Relaxed structures: P63/mmc Ti2AlN(0001) on Fm-3m CoSi2(111)

7 cells of Ti2AlN(0001) on 4 of CoSi2(111), with [41-50] along [10-1]; the film is strained by −4.6% and −4.6% in the plane and +2.8% along its normal. The learned potential PET-MAD placed the film on the substrate, for up to three pairs of terminations. DFT then relaxed up to 6 Å on each side of the interface, with the rest of the substrate held and the rest of the film rigid, and the same atoms of each slab alone.

The strained slab of P63/mmc Ti2AlN(0001) alone (14 Al, 14 N and 28 Ti atoms), relaxed in r2SCAN+rVV10:
56
Lattice="7.5065 0 0 -3.7533 6.5009 0 0 0 25.6" pbc="T T F"
Ti 5.881 0.3 6.997
Ti 1.056 1.229 6.997
Ti 3.737 2.158 6.997
Ti -1.089 3.087 6.997
Ti 1.592 4.015 6.997
Ti 4.273 4.944 6.997
Ti -0.553 5.873 6.997
N 4.273 0.61 8.185
N -0.553 1.539 8.185
N 2.128 2.467 8.185
N 4.809 3.396 8.185
N -0.017 4.325 8.185
N 2.664 5.253 8.185
N -2.162 6.182 8.185
Ti 2.664 0.919 9.391
Ti 5.345 1.848 9.391
Ti 0.519 2.777 9.391
Ti 3.2 3.705 9.391
Ti -1.626 4.634 9.391
Ti 1.055 5.563 9.391
Ti 3.736 6.492 9.391
Al 5.881 0.3 11.676
Al 1.056 1.229 11.676
Al 3.736 2.158 11.676
Al -1.089 3.087 11.676
Al 1.592 4.015 11.676
Al 4.273 4.944 11.676
Al -0.553 5.873 11.676
Ti 2.668 0.917 13.928
Ti 5.349 1.846 13.928
Ti 0.523 2.775 13.928
Ti 3.204 3.704 13.928
Ti -1.622 4.632 13.928
Ti 1.059 5.561 13.928
Ti 3.74 6.49 13.928
N 4.277 0.608 15.134
N -0.549 1.537 15.134
N 2.132 2.465 15.134
N 4.813 3.394 15.134
N -0.013 4.323 15.134
N 2.668 5.251 15.134
N -2.158 6.18 15.134
Ti 5.888 0.299 16.343
Ti 1.062 1.228 16.343
Ti 3.743 2.156 16.343
Ti -1.083 3.085 16.343
Ti 1.598 4.014 16.343
Ti 4.279 4.942 16.343
Ti -0.546 5.871 16.343
Al 2.675 0.917 18.604
Al 5.356 1.845 18.604
Al 0.53 2.774 18.604
Al 3.211 3.703 18.604
Al -1.615 4.631 18.604
Al 1.066 5.56 18.604
Al 3.747 6.489 18.604
